Relaxed crystal structures

KNaNi2O4 (C2/m), relaxed in r2SCAN+U:
{"group": "C2/m", "cell": {"a": 5.451, "b": 2.866, "c": 11.772, "beta": 110.3}, "sites": [["Na", "2b", 0, 0.5, 0], ["K", "2d", 0, 0.5, 0.5], ["Ni", "4i", 0.987, 0, 0.2336], ["O", "4i", 0.2801, 0, 0.1415], ["O", "4i", 0.695, 0, 0.3246]]}

NiRh2O4 (I41/amd), relaxed in r2SCAN+U:
{"group": "I4_1/amd", "origin": 2, "cell": {"a": 5.868, "c": 8.87}, "sites": [["Ni", "4a", 0, 0.75, 0.125], ["Rh", "8d", 0, 0, 0.5], ["O", "16h", 0, 0.492, 0.2696]]}

KNaNi2O4 (Cm), relaxed in r2SCAN+U:
{"group": "Cm", "cell": {"a": 5.435, "b": 2.86, "c": 11.125, "beta": 93.21}, "sites": [["Na", "2a", 0.5, 0, 0], ["K", "2a", 0.1829, 0, 0.4973], ["Ni", "2a", 0.8391, 0, 0.2329], ["Ni", "2a", 0.161, 0, 0.7681], ["O", "2a", 0.1902, 0, 0.1414], ["O", "2a", 0.8097, 0, 0.8598], ["O", "2a", 0.4894, 0, 0.3238], ["O", "2a", 0.5128, 0, 0.6761]]}

KNaNi2O4 (P-1), relaxed in r2SCAN+U:
{"group": "P-1", "cell": {"a": 3.092, "b": 5.73, "c": 5.915, "alpha": 90.11, "beta": 107.65, "gamma": 62.52}, "sites": [["K", "1b", 0, 0, 0.5], ["Na", "1g", 0, 0.5, 0.5], ["Ni", "2i", 0.0077, 0.2498, 0.0022], ["O", "2i", 0.5811, 0.1117, 0.8262], ["O", "2i", 0.6004, 0.5913, 0.8106]]}
